Relaxed crystal structures

TiRuO4 (I41md), relaxed in r2SCAN+U:
{"group": "I4_1md", "cell": {"a": 6.507, "c": 5.984}, "sites": [["Ru", "4a", 0, 0, 0], ["Ti", "4a", 0, 0, 0.4931], ["O", "8b", 0, 0.2991, -0.0015], ["O", "8b", 0, 0.3012, 0.5093]]}

TiTcO4 (I41md), relaxed in r2SCAN+U:
{"group": "I4_1md", "cell": {"a": 6.546, "c": 6.038}, "sites": [["Tc", "4a", 0, 0, 0], ["Ti", "4a", 0, 0, 0.4972], ["O", "8b", 0, 0.305, -0.0028], ["O", "8b", 0, 0.3039, 0.5076]]}

TiReO4 (I41md), relaxed in r2SCAN+U:
{"group": "I4_1md", "cell": {"a": 6.569, "c": 6.046}, "sites": [["Re", "4a", 0, 0, 0], ["Ti", "4a", 0, 0, 0.4968], ["O", "8b", 0, 0.304, -0.0027], ["O", "8b", 0, 0.3036, 0.5067]]}

TiTcO4 (P-421m), relaxed in r2SCAN+U:
{"group": "P-42_1m", "cell": {"a": 4.625, "c": 6.044}, "sites": [["Tc", "2c", 0, 0.5, 0.1243], ["Ti", "2c", 0, 0.5, 0.6201], ["O", "4e", 0.3057, 0.8057, 0.1296], ["O", "4e", 0.3032, 0.8032, 0.6198]]}

TiRuO4 (P-421m), relaxed in r2SCAN+U:
{"group": "P-42_1m", "cell": {"a": 4.598, "c": 5.986}, "sites": [["Ru", "2c", 0, 0.5, 0.119], ["Ti", "2c", 0, 0.5, 0.6157], ["O", "4e", 0.2994, 0.7994, 0.1311], ["O", "4e", 0.3009, 0.8009, 0.6224]]}

TiTcO4 (P21212), relaxed in r2SCAN+U:
{"group": "P2_12_12", "cell": {"a": 5.032, "b": 4.529, "c": 5.574}, "sites": [["Tc", "2a", 0, 0, 0.8995], ["Ti", "2b", 0, 0.5, 0.409], ["O", "4c", 0.1633, 0.2711, 0.1345], ["O", "4c", 0.3265, 0.733, 0.3716]]}
